Relaxed structures from a DFT study of one Mo atom on free-standing monolayer 1H-MoS2 with one Mo vacancy

They can include metastable forms and reference structures, such as a clean host or a free molecule. Learned potentials proposed many of the starting structures, and made any amorphous part.

A slab (27 Mo and 54 S atoms, net moment 2 μB), relaxed in r2SCAN+rVV10:
81
Lattice="14.2758 8.2421 0 -14.2758 8.2421 0 0 0 17" pbc="T T F"
S -4.752 4.546 6.527
S 4.75 4.546 6.527
S -6.347 7.3 6.512
S -3.169 7.306 6.512
S -0.001 7.302 6.526
S 3.167 7.306 6.512
S 6.344 7.3 6.512
S -7.946 10.051 6.527
S -4.764 10.055 6.512
S -1.581 10.064 6.527
S 1.579 10.064 6.527
S 4.761 10.055 6.512
S 7.944 10.051 6.527
S -6.343 12.801 6.526
S 6.341 12.801 6.526
S -1.585 4.548 6.564
S 1.582 4.548 6.564
S -9.528 7.306 6.564
S 9.526 7.306 6.564
S -11.144 10.029 6.594
S 11.142 10.029 6.594
S -3.167 12.807 6.564
S -0.001 12.845 6.594
S 3.165 12.806 6.564
S -0.001 1.757 6.772
S -1.541 15.573 6.773
S 1.539 15.573 6.773
Mo -6.341 5.471 8.076
Mo -3.183 5.493 8.088
Mo -0.001 5.495 8.109
Mo 3.18 5.493 8.088
Mo 6.338 5.471 8.076
Mo -7.91 8.218 8.088
Mo -4.76 8.22 8.066
Mo -1.588 8.226 8.075
Mo 1.586 8.226 8.075
Mo 4.757 8.22 8.066
Mo 7.908 8.218 8.088
Mo -3.186 10.95 8.088
Mo 3.184 10.95 8.088
Mo -9.514 10.97 8.103
Mo -6.35 10.964 8.076
Mo -0.001 10.963 8.103
Mo 6.348 10.964 8.076
Mo 9.512 10.97 8.103
Mo -4.779 13.704 8.11
Mo 4.777 13.704 8.11
Mo -1.603 2.773 8.159
Mo 1.601 2.773 8.159
Mo -11.056 8.211 8.159
Mo 11.054 8.21 8.159
Mo -1.62 13.677 8.16
Mo 1.618 13.677 8.159
S -4.767 4.571 9.643
S 4.765 4.571 9.643
S -6.325 7.3 9.633
S -3.18 7.325 9.632
S -0.001 7.334 9.644
S 3.178 7.325 9.632
S 6.322 7.3 9.633
S -4.774 10.036 9.632
S -1.595 10.038 9.643
S 1.593 10.038 9.643
S 4.772 10.036 9.633
S -7.917 10.052 9.643
S 7.914 10.052 9.643
S -6.371 12.785 9.644
S 6.369 12.785 9.644
S -1.614 4.638 9.676
S 1.612 4.638 9.676
S -9.435 7.288 9.676
S 9.432 7.288 9.676
S -11.068 10.073 9.694
S 11.065 10.073 9.694
S -3.23 12.735 9.676
S 3.228 12.735 9.676
S -0.001 12.756 9.694
S -0.001 2.143 9.926
S -1.876 15.38 9.927
S 1.873 15.38 9.926
Mo -0.001 16.462 10.488

A slab (27 Mo and 54 S atoms, net moment 4 μB), relaxed in r2SCAN+rVV10:
81
Lattice="14.2758 8.2421 0 -14.2758 8.2421 0 0 0 17" pbc="T T F"
S -3.172 1.831 6.944
S -0.001 1.832 6.944
S 3.17 1.83 6.944
S -7.931 4.579 6.943
S -4.76 4.58 6.943
S -1.588 4.578 6.943
S 1.586 4.577 6.944
S 4.758 4.58 6.943
S 7.929 4.578 6.943
S -12.69 7.325 6.944
S -9.519 7.328 6.944
S -6.347 7.326 6.943
S -3.172 7.326 6.943
S -0.001 7.327 6.943
S 3.17 7.325 6.943
S 6.345 7.325 6.943
S 9.517 7.328 6.943
S 12.688 7.326 6.944
S -7.931 10.073 6.943
S -4.76 10.075 6.943
S -1.588 10.073 6.943
S 1.586 10.073 6.943
S 4.758 10.075 6.943
S 7.929 10.073 6.943
S -3.172 12.821 6.943
S -0.001 12.822 6.944
S 3.17 12.82 6.943
Mo -0.001 0 8.501
Mo -4.76 2.748 8.499
Mo -1.587 2.747 8.5
Mo 1.585 2.747 8.5
Mo 4.757 2.747 8.5
Mo -9.519 5.495 8.5
Mo -6.346 5.495 8.499
Mo -3.174 5.495 8.499
Mo -0.001 5.494 8.499
Mo 3.171 5.494 8.499
Mo 6.344 5.494 8.499
Mo 9.516 5.495 8.5
Mo -11.105 8.242 8.501
Mo -7.932 8.242 8.499
Mo -4.76 8.242 8.499
Mo -1.587 8.242 8.499
Mo 1.586 8.242 8.499
Mo 4.758 8.242 8.499
Mo 7.93 8.242 8.499
Mo 11.103 8.242 8.5
Mo -6.346 10.989 8.499
Mo -3.173 10.989 8.499
Mo -0.001 10.989 8.5
Mo 3.171 10.989 8.499
Mo 6.344 10.989 8.499
Mo -1.587 13.737 8.5
Mo 1.585 13.736 8.5
S -3.173 1.831 10.056
S -0.002 1.833 10.057
S 3.17 1.831 10.057
S -7.931 4.578 10.055
S -4.76 4.581 10.056
S -1.589 4.579 10.056
S 1.586 4.578 10.056
S 4.758 4.58 10.056
S 7.929 4.578 10.056
S -12.69 7.325 10.057
S -9.518 7.327 10.056
S -6.347 7.326 10.056
S -3.172 7.326 10.055
S -0.001 7.327 10.055
S 3.17 7.325 10.056
S 6.345 7.326 10.056
S 9.516 7.327 10.056
S 12.687 7.325 10.057
S -7.931 10.073 10.056
S -4.76 10.075 10.056
S -1.588 10.072 10.056
S 1.587 10.072 10.056
S 4.758 10.075 10.055
S 7.929 10.073 10.056
S -3.172 12.82 10.056
S -0.001 12.821 10.056
S 3.171 12.82 10.056

A slab (27 Mo and 54 S atoms, net moment 2 μB), relaxed in r2SCAN+rVV10:
81
Lattice="14.2758 8.2421 0 -14.2758 8.2421 0 0 0 17" pbc="T T F"
S -3.174 1.831 6.944
S -0.001 1.833 6.944
S 3.171 1.832 6.942
S -4.76 4.578 6.944
S -1.587 4.579 6.944
S 1.585 4.58 6.944
S 4.758 4.579 6.944
S 7.93 4.578 6.944
S -12.692 7.327 6.943
S -9.519 7.326 6.943
S -6.346 7.325 6.943
S -3.173 7.325 6.944
S 0 7.326 6.945
S 3.171 7.326 6.944
S 6.344 7.326 6.944
S 9.516 7.326 6.944
S 12.689 7.327 6.944
S -7.932 10.073 6.943
S -4.759 10.073 6.943
S -1.587 10.074 6.944
S 1.585 10.074 6.944
S 4.757 10.073 6.944
S 7.929 10.073 6.944
S -3.173 12.821 6.944
S -0.001 12.822 6.944
S 3.171 12.821 6.943
S 6.343 12.82 6.943
Mo -0.001 0.001 8.5
Mo -1.588 2.748 8.501
Mo 1.585 2.748 8.5
Mo 4.758 2.747 8.499
Mo -9.519 5.494 8.499
Mo -6.346 5.494 8.5
Mo -3.174 5.494 8.5
Mo -0.001 5.495 8.501
Mo 3.172 5.494 8.5
Mo 6.344 5.494 8.5
Mo 9.516 5.494 8.501
Mo -11.105 8.242 8.499
Mo -7.932 8.241 8.499
Mo -4.759 8.241 8.5
Mo -1.587 8.242 8.5
Mo 1.586 8.242 8.501
Mo 4.758 8.242 8.501
Mo 7.929 8.242 8.501
Mo 11.102 8.242 8.501
Mo -6.346 10.988 8.5
Mo -3.173 10.989 8.5
Mo -0.001 10.99 8.5
Mo 3.171 10.99 8.5
Mo 6.344 10.989 8.501
Mo 9.515 10.988 8.501
Mo -1.587 13.738 8.5
Mo 1.585 13.738 8.5
S -3.174 1.831 10.057
S -0.001 1.832 10.056
S 3.171 1.831 10.056
S -7.933 4.579 10.057
S -4.76 4.578 10.057
S -1.587 4.579 10.057
S 1.585 4.579 10.057
S 4.758 4.577 10.056
S 7.93 4.578 10.057
S -12.691 7.327 10.056
S -9.518 7.326 10.055
S -6.346 7.326 10.056
S -3.173 7.326 10.056
S -0.001 7.326 10.057
S 3.171 7.326 10.058
S 6.344 7.326 10.057
S 9.516 7.326 10.057
S 12.689 7.327 10.057
S -7.932 10.072 10.056
S -4.759 10.073 10.056
S -1.587 10.074 10.057
S 1.585 10.074 10.057
S 4.757 10.073 10.057
S 7.929 10.073 10.057
S -3.173 12.821 10.057
S -0.001 12.822 10.056
S 3.171 12.821 10.057
